Relaxed structures from a DFT study of cyclo[CH(CH2CH3)CH2CH2CH2CH2CH2] adsorbed on Mo(111)

They can include metastable forms and reference structures, such as a clean host or a free molecule. Learned potentials proposed many of the starting structures, and made any amorphous part.

A slab (C8H16Mo84), relaxed in rev-vdW-DF2 with the first 42 atoms held:
108
Lattice="11.7814 0 0 -5.8907 10.203 0 0 0 30" pbc="T T F"
Mo 9.257 0.486 6
Mo 1.683 1.943 6
Mo 5.891 3.401 6
Mo -1.683 4.859 6
Mo 2.525 6.316 6
Mo 6.732 7.774 6
Mo -0.841 9.231 6
Mo 6.732 0.972 6.909
Mo -0.841 2.429 6.909
Mo 3.366 3.887 6.909
Mo 7.574 5.344 6.909
Mo 0 6.802 6.909
Mo 4.208 8.26 6.909
Mo -3.366 9.717 6.909
Mo 0 0 7.818
Mo 4.208 1.458 7.818
Mo 8.415 2.915 7.818
Mo 0.842 4.373 7.818
Mo 5.049 5.83 7.818
Mo -2.525 7.288 7.818
Mo 1.683 8.745 7.818
Mo 9.257 0.486 8.727
Mo 1.683 1.943 8.727
Mo 5.891 3.401 8.727
Mo -1.683 4.859 8.727
Mo 2.525 6.316 8.727
Mo 6.732 7.774 8.727
Mo -0.841 9.231 8.727
Mo 6.732 0.972 9.636
Mo -0.841 2.429 9.636
Mo 3.366 3.887 9.636
Mo 7.574 5.344 9.636
Mo 0 6.802 9.636
Mo 4.208 8.26 9.636
Mo -3.366 9.717 9.636
Mo 0 0 10.545
Mo 4.208 1.458 10.545
Mo 8.415 2.915 10.545
Mo 0.842 4.373 10.545
Mo 5.049 5.83 10.545
Mo -2.525 7.288 10.545
Mo 1.683 8.745 10.545
Mo 9.257 0.487 11.464
Mo 1.683 1.943 11.467
Mo 5.891 3.402 11.466
Mo -1.684 4.859 11.465
Mo 2.525 6.317 11.467
Mo 6.734 7.774 11.466
Mo -0.842 9.232 11.466
Mo 6.731 0.967 12.4
Mo -0.844 2.425 12.401
Mo 3.364 3.882 12.408
Mo 7.571 5.34 12.401
Mo -0.001 6.798 12.404
Mo 4.205 8.254 12.403
Mo -3.368 9.712 12.402
Mo 4.204 1.454 13.286
Mo 8.41 2.915 13.288
Mo 0.833 4.372 13.281
Mo 5.046 5.832 13.281
Mo -2.529 7.286 13.289
Mo 1.678 8.746 13.281
Mo 5.885 10.2 13.288
Mo 9.25 0.486 14.3
Mo 1.676 1.937 14.297
Mo 5.885 3.399 14.297
Mo -1.692 4.857 14.301
Mo 2.516 6.317 14.279
Mo 6.726 7.77 14.302
Mo -0.849 9.228 14.3
Mo 6.727 0.969 15.024
Mo -0.847 2.424 15.024
Mo 3.358 3.886 15.014
Mo 7.565 5.34 15.027
Mo -0.003 6.8 15.025
Mo 4.198 8.254 15.022
Mo -3.372 9.713 15.026
Mo 4.203 1.445 15.739
Mo 8.407 2.912 15.741
Mo 0.816 4.36 15.742
Mo -2.532 7.282 15.741
Mo 5.879 10.196 15.738
Mo 5.055 5.831 15.752
Mo 1.666 8.76 15.751
H 3.638 5.611 17.656
H 2.045 7.553 17.712
H 2.628 3.272 17.959
H 1.162 5.212 18.07
H 5.037 3.157 18.605
H 4.353 7.825 18.569
C 3.805 5.733 18.762
C 2.202 7.674 18.818
H 4.227 1.631 19.012
C 2.896 3.35 19.036
H 4.833 5.402 18.982
C 3.624 7.208 19.122
H 2.069 8.741 19.061
C 4.264 2.708 19.248
C 1.358 5.332 19.167
H 0.139 7.125 19.221
C 2.776 4.822 19.449
C 1.154 6.806 19.512
H 2.125 2.772 19.575
H 0.614 4.698 19.677
H 3.834 7.35 20.199
H 4.599 2.801 20.294
H 2.953 4.893 20.543
H 1.232 6.943 20.607

A slab (C8H16Mo84), relaxed in rev-vdW-DF2 with the first 42 atoms held:
108
Lattice="11.7814 0 0 -5.8907 10.203 0 0 0 30" pbc="T T F"
Mo 9.257 0.486 6
Mo 1.683 1.943 6
Mo 5.891 3.401 6
Mo -1.683 4.859 6
Mo 2.525 6.316 6
Mo 6.732 7.774 6
Mo -0.841 9.231 6
Mo 6.732 0.972 6.909
Mo -0.841 2.429 6.909
Mo 3.366 3.887 6.909
Mo 7.574 5.344 6.909
Mo 0 6.802 6.909
Mo 4.208 8.26 6.909
Mo -3.366 9.717 6.909
Mo 0 0 7.818
Mo 4.208 1.458 7.818
Mo 8.415 2.915 7.818
Mo 0.842 4.373 7.818
Mo 5.049 5.83 7.818
Mo -2.525 7.288 7.818
Mo 1.683 8.745 7.818
Mo 9.257 0.486 8.727
Mo 1.683 1.943 8.727
Mo 5.891 3.401 8.727
Mo -1.683 4.859 8.727
Mo 2.525 6.316 8.727
Mo 6.732 7.774 8.727
Mo -0.841 9.231 8.727
Mo 6.732 0.972 9.636
Mo -0.841 2.429 9.636
Mo 3.366 3.887 9.636
Mo 7.574 5.344 9.636
Mo 0 6.802 9.636
Mo 4.208 8.26 9.636
Mo -3.366 9.717 9.636
Mo 0 0 10.545
Mo 4.208 1.458 10.545
Mo 8.415 2.915 10.545
Mo 0.842 4.373 10.545
Mo 5.049 5.83 10.545
Mo -2.525 7.288 10.545
Mo 1.683 8.745 10.545
Mo 9.258 0.485 11.465
Mo 1.683 1.945 11.465
Mo 5.89 3.402 11.467
Mo -1.68 4.859 11.465
Mo 2.524 6.317 11.466
Mo 6.731 7.775 11.466
Mo -0.839 9.233 11.465
Mo 6.733 0.968 12.402
Mo -0.844 2.425 12.398
Mo 3.364 3.883 12.403
Mo 7.574 5.339 12.405
Mo -0.002 6.797 12.4
Mo 4.205 8.255 12.402
Mo -3.367 9.709 12.402
Mo 11.777 0.002 13.287
Mo 4.203 1.454 13.287
Mo 8.411 2.912 13.269
Mo 0.838 4.372 13.289
Mo 5.046 5.83 13.287
Mo -2.529 7.286 13.273
Mo 1.678 8.744 13.289
Mo 9.251 0.486 14.297
Mo 1.681 1.944 14.303
Mo 5.888 3.396 14.284
Mo -1.689 4.85 14.291
Mo 2.519 6.313 14.305
Mo 6.728 7.776 14.291
Mo -0.848 9.223 14.295
Mo 6.726 0.967 15.024
Mo -0.855 2.433 15.025
Mo 3.369 3.882 15.026
Mo 7.577 5.34 15.017
Mo -0.018 6.796 15.026
Mo 4.205 8.261 15.025
Mo -3.37 9.709 15.022
Mo 11.774 0.005 15.735
Mo 4.194 1.444 15.736
Mo 0.837 4.37 15.739
Mo 5.036 5.832 15.737
Mo 1.672 8.739 15.738
Mo 8.425 2.904 15.771
Mo -2.522 7.279 15.763
H 7.087 3.325 17.421
H -3.675 7.771 17.778
H 6.739 5.659 18.117
H 8.323 2.267 18.272
H 9.02 4.674 18.3
C 7.569 3.069 18.413
H -2.242 6.807 18.375
H 4.893 3.886 18.493
C -3.087 7.457 18.674
H 5.954 1.677 18.8
C 8.205 4.344 18.968
C 7.155 5.449 19.134
H -2.654 8.377 19.092
C 6.411 2.563 19.274
C 5.371 3.669 19.47
C 7.756 6.756 19.658
H 6.934 7.449 19.912
H 8.665 4.127 19.952
C 6.003 4.953 20.015
H 4.565 3.323 20.137
H 5.237 5.742 20.104
H 6.806 2.237 20.254
H -3.487 6.553 20.602
H 6.389 4.77 21.037

A slab (C8H16Mo84), relaxed in rev-vdW-DF2 with the first 42 atoms held:
108
Lattice="11.7814 0 0 -5.8907 10.203 0 0 0 30" pbc="T T F"
Mo 9.257 0.486 6
Mo 1.683 1.943 6
Mo 5.891 3.401 6
Mo -1.683 4.859 6
Mo 2.525 6.316 6
Mo 6.732 7.774 6
Mo -0.841 9.231 6
Mo 6.732 0.972 6.909
Mo -0.841 2.429 6.909
Mo 3.366 3.887 6.909
Mo 7.574 5.344 6.909
Mo 0 6.802 6.909
Mo 4.208 8.26 6.909
Mo -3.366 9.717 6.909
Mo 0 0 7.818
Mo 4.208 1.458 7.818
Mo 8.415 2.915 7.818
Mo 0.842 4.373 7.818
Mo 5.049 5.83 7.818
Mo -2.525 7.288 7.818
Mo 1.683 8.745 7.818
Mo 9.257 0.486 8.727
Mo 1.683 1.943 8.727
Mo 5.891 3.401 8.727
Mo -1.683 4.859 8.727
Mo 2.525 6.316 8.727
Mo 6.732 7.774 8.727
Mo -0.841 9.231 8.727
Mo 6.732 0.972 9.636
Mo -0.841 2.429 9.636
Mo 3.366 3.887 9.636
Mo 7.574 5.344 9.636
Mo 0 6.802 9.636
Mo 4.208 8.26 9.636
Mo -3.366 9.717 9.636
Mo 0 0 10.545
Mo 4.208 1.458 10.545
Mo 8.415 2.915 10.545
Mo 0.842 4.373 10.545
Mo 5.049 5.83 10.545
Mo -2.525 7.288 10.545
Mo 1.683 8.745 10.545
Mo 9.258 0.487 11.466
Mo 1.684 1.942 11.465
Mo 5.891 3.401 11.464
Mo -1.683 4.858 11.467
Mo 2.526 6.316 11.466
Mo 6.732 7.775 11.465
Mo -0.841 9.232 11.467
Mo 6.731 0.967 12.4
Mo -0.843 2.424 12.4
Mo 3.363 3.881 12.399
Mo 7.572 5.339 12.403
Mo -0.001 6.796 12.41
Mo 4.206 8.255 12.402
Mo -3.368 9.712 12.401
Mo 11.777 -0.001 13.289
Mo 4.202 1.458 13.289
Mo 8.41 2.911 13.287
Mo 0.838 4.366 13.278
Mo 5.045 5.828 13.288
Mo -2.531 7.288 13.283
Mo 1.68 8.746 13.283
Mo 9.251 0.483 14.302
Mo 1.676 1.943 14.3
Mo 5.883 3.399 14.301
Mo -1.692 4.855 14.281
Mo 2.518 6.313 14.288
Mo 6.723 7.773 14.301
Mo -0.851 9.234 14.295
Mo 6.725 0.966 15.027
Mo -0.846 2.429 15.026
Mo 3.355 3.887 15.027
Mo 7.572 5.339 15.021
Mo -0.008 6.8 15.013
Mo 4.202 8.254 15.025
Mo -3.37 9.714 15.026
Mo 11.772 -0.001 15.74
Mo 4.197 1.459 15.742
Mo 8.4 2.901 15.743
Mo 5.044 5.823 15.738
Mo -2.543 7.292 15.746
Mo 1.676 8.752 15.743
Mo 0.841 4.337 15.758
H 0.34 5.66 17.554
H -2.118 5.896 17.741
H 1.926 7.634 17.942
H -0.671 7.88 18.212
H -1.747 3.52 18.371
H 2.619 5.346 18.514
H 8.327 3.967 18.614
C 0.454 5.362 18.64
H 0.368 4.264 18.712
C -2.081 5.635 18.829
C 9.356 4.156 18.964
C 1.957 7.352 19.025
C 1.829 5.833 19.113
H -2.859 6.248 19.317
C -0.544 7.579 19.275
C -0.709 6.056 19.366
H 2.942 7.687 19.386
H 0.908 9.154 19.632
H -1.353 8.077 19.836
C 0.823 8.062 19.762
H 9.413 3.824 20.014
H 1.98 5.513 20.161
H -0.653 5.763 20.436
H 0.919 7.864 20.846

A slab (C8H16Mo84), relaxed in rev-vdW-DF2 with the first 42 atoms held:
108
Lattice="11.7814 0 0 -5.8907 10.203 0 0 0 30" pbc="T T F"
Mo 9.257 0.486 6
Mo 1.683 1.943 6
Mo 5.891 3.401 6
Mo -1.683 4.859 6
Mo 2.525 6.316 6
Mo 6.732 7.774 6
Mo -0.841 9.231 6
Mo 6.732 0.972 6.909
Mo -0.841 2.429 6.909
Mo 3.366 3.887 6.909
Mo 7.574 5.344 6.909
Mo 0 6.802 6.909
Mo 4.208 8.26 6.909
Mo -3.366 9.717 6.909
Mo 0 0 7.818
Mo 4.208 1.458 7.818
Mo 8.415 2.915 7.818
Mo 0.842 4.373 7.818
Mo 5.049 5.83 7.818
Mo -2.525 7.288 7.818
Mo 1.683 8.745 7.818
Mo 9.257 0.486 8.727
Mo 1.683 1.943 8.727
Mo 5.891 3.401 8.727
Mo -1.683 4.859 8.727
Mo 2.525 6.316 8.727
Mo 6.732 7.774 8.727
Mo -0.841 9.231 8.727
Mo 6.732 0.972 9.636
Mo -0.841 2.429 9.636
Mo 3.366 3.887 9.636
Mo 7.574 5.344 9.636
Mo 0 6.802 9.636
Mo 4.208 8.26 9.636
Mo -3.366 9.717 9.636
Mo 0 0 10.545
Mo 4.208 1.458 10.545
Mo 8.415 2.915 10.545
Mo 0.842 4.373 10.545
Mo 5.049 5.83 10.545
Mo -2.525 7.288 10.545
Mo 1.683 8.745 10.545
Mo 9.257 0.486 11.465
Mo 1.683 1.944 11.467
Mo 5.893 3.401 11.466
Mo -1.684 4.859 11.465
Mo 2.524 6.317 11.467
Mo 6.736 7.776 11.465
Mo -0.84 9.23 11.465
Mo 6.73 0.967 12.4
Mo -0.844 2.424 12.401
Mo 3.367 3.882 12.409
Mo 7.572 5.34 12.399
Mo -0.002 6.798 12.401
Mo 4.207 8.252 12.401
Mo -3.365 9.713 12.401
Mo 4.204 1.453 13.277
Mo 8.411 2.916 13.289
Mo 0.835 4.372 13.284
Mo 5.048 5.832 13.266
Mo -2.529 7.286 13.289
Mo 1.679 8.747 13.289
Mo 5.886 10.199 13.288
Mo 9.249 0.487 14.303
Mo 1.675 1.936 14.29
Mo 5.885 3.399 14.285
Mo -1.686 4.857 14.305
Mo 2.521 6.316 14.284
Mo 6.724 7.764 14.297
Mo -0.849 9.229 14.3
Mo 6.719 0.976 15.027
Mo -0.842 2.423 15.024
Mo 3.364 3.883 15.007
Mo 7.558 5.341 15.027
Mo 0.002 6.801 15.026
Mo 4.204 8.248 15.022
Mo -3.371 9.714 15.028
Mo 8.412 2.913 15.738
Mo 0.824 4.367 15.735
Mo -2.532 7.282 15.739
Mo 1.673 8.749 15.738
Mo 5.878 10.194 15.737
Mo 4.208 1.429 15.758
Mo 5.061 5.836 15.775
H 3.756 5.811 17.563
H 4.599 2.735 17.843
H 2.316 3.818 17.952
H 5.22 4.832 18.073
H 3.281 1.544 18.205
H 5.716 7.289 18.233
C 4.435 5.538 18.426
C 3.833 2.425 18.588
H 3.417 8.129 18.563
C 2.864 3.564 18.889
H 1.791 6.086 19.013
C 5.066 6.812 18.991
C 3.503 4.843 19.436
H 4.384 2.098 19.484
C 3.986 7.79 19.452
H 2.098 3.213 19.601
H 5.724 6.539 19.837
C 2.429 5.843 19.886
H 4.445 8.692 19.888
H 4.12 4.574 20.319
C 3.03 7.133 20.45
H 1.771 5.367 20.632
H 2.226 7.833 20.727
H 3.579 6.899 21.381

A slab (C8H16Mo84), relaxed in rev-vdW-DF2 with the first 42 atoms held:
108
Lattice="11.7814 0 0 -5.8907 10.203 0 0 0 30" pbc="T T F"
Mo 9.257 0.486 6
Mo 1.683 1.943 6
Mo 5.891 3.401 6
Mo -1.683 4.859 6
Mo 2.525 6.316 6
Mo 6.732 7.774 6
Mo -0.841 9.231 6
Mo 6.732 0.972 6.909
Mo -0.841 2.429 6.909
Mo 3.366 3.887 6.909
Mo 7.574 5.344 6.909
Mo 0 6.802 6.909
Mo 4.208 8.26 6.909
Mo -3.366 9.717 6.909
Mo 0 0 7.818
Mo 4.208 1.458 7.818
Mo 8.415 2.915 7.818
Mo 0.842 4.373 7.818
Mo 5.049 5.83 7.818
Mo -2.525 7.288 7.818
Mo 1.683 8.745 7.818
Mo 9.257 0.486 8.727
Mo 1.683 1.943 8.727
Mo 5.891 3.401 8.727
Mo -1.683 4.859 8.727
Mo 2.525 6.316 8.727
Mo 6.732 7.774 8.727
Mo -0.841 9.231 8.727
Mo 6.732 0.972 9.636
Mo -0.841 2.429 9.636
Mo 3.366 3.887 9.636
Mo 7.574 5.344 9.636
Mo 0 6.802 9.636
Mo 4.208 8.26 9.636
Mo -3.366 9.717 9.636
Mo 0 0 10.545
Mo 4.208 1.458 10.545
Mo 8.415 2.915 10.545
Mo 0.842 4.373 10.545
Mo 5.049 5.83 10.545
Mo -2.525 7.288 10.545
Mo 1.683 8.745 10.545
Mo 9.257 0.486 11.465
Mo 1.683 1.944 11.466
Mo 5.893 3.402 11.466
Mo -1.683 4.859 11.466
Mo 2.524 6.317 11.466
Mo 6.735 7.777 11.463
Mo -0.84 9.231 11.466
Mo 6.73 0.967 12.403
Mo -0.844 2.424 12.402
Mo 3.367 3.883 12.41
Mo 7.572 5.341 12.399
Mo -0.002 6.798 12.402
Mo 4.207 8.254 12.398
Mo -3.366 9.713 12.401
Mo 4.203 1.455 13.278
Mo 8.411 2.915 13.289
Mo 0.835 4.372 13.287
Mo 5.049 5.836 13.27
Mo -2.528 7.286 13.288
Mo 1.68 8.745 13.29
Mo 5.884 10.2 13.288
Mo 9.248 0.485 14.304
Mo 1.671 1.937 14.294
Mo 5.884 3.402 14.286
Mo -1.689 4.858 14.306
Mo 2.52 6.314 14.293
Mo 6.724 7.77 14.296
Mo -0.848 9.229 14.3
Mo 6.722 0.975 15.026
Mo -0.845 2.424 15.025
Mo 3.361 3.883 15.014
Mo 7.561 5.342 15.027
Mo 0 6.8 15.027
Mo 4.205 8.25 15.026
Mo -3.374 9.713 15.023
Mo 4.19 1.439 15.744
Mo 8.409 2.911 15.739
Mo 0.827 4.366 15.739
Mo -2.536 7.282 15.739
Mo 1.675 8.743 15.74
Mo 5.88 10.194 15.741
Mo 5.065 5.863 15.764
H 4.355 4.726 17.456
H 4.391 2.349 17.913
H 2.219 3.732 18.201
H -1.376 10.013 18.225
H 6.39 3.686 18.407
C 4.672 5.006 18.51
H 5.282 5.928 18.491
H 2.797 6.046 18.844
H 6.431 1.325 18.918
C 4.654 2.527 18.997
C 5.48 3.815 19.02
C 2.537 3.924 19.25
C 3.367 5.209 19.278
C -1.1 10.176 19.284
C 5.474 1.325 19.471
H -0.429 9.351 19.567
H 2.709 1.803 19.653
C 3.328 2.71 19.746
H 1.612 4.046 19.837
H -2.016 10.083 19.885
H 5.812 4.013 20.058
H 3.603 5.482 20.323
H 5.73 1.475 20.536
H 3.554 2.831 20.823
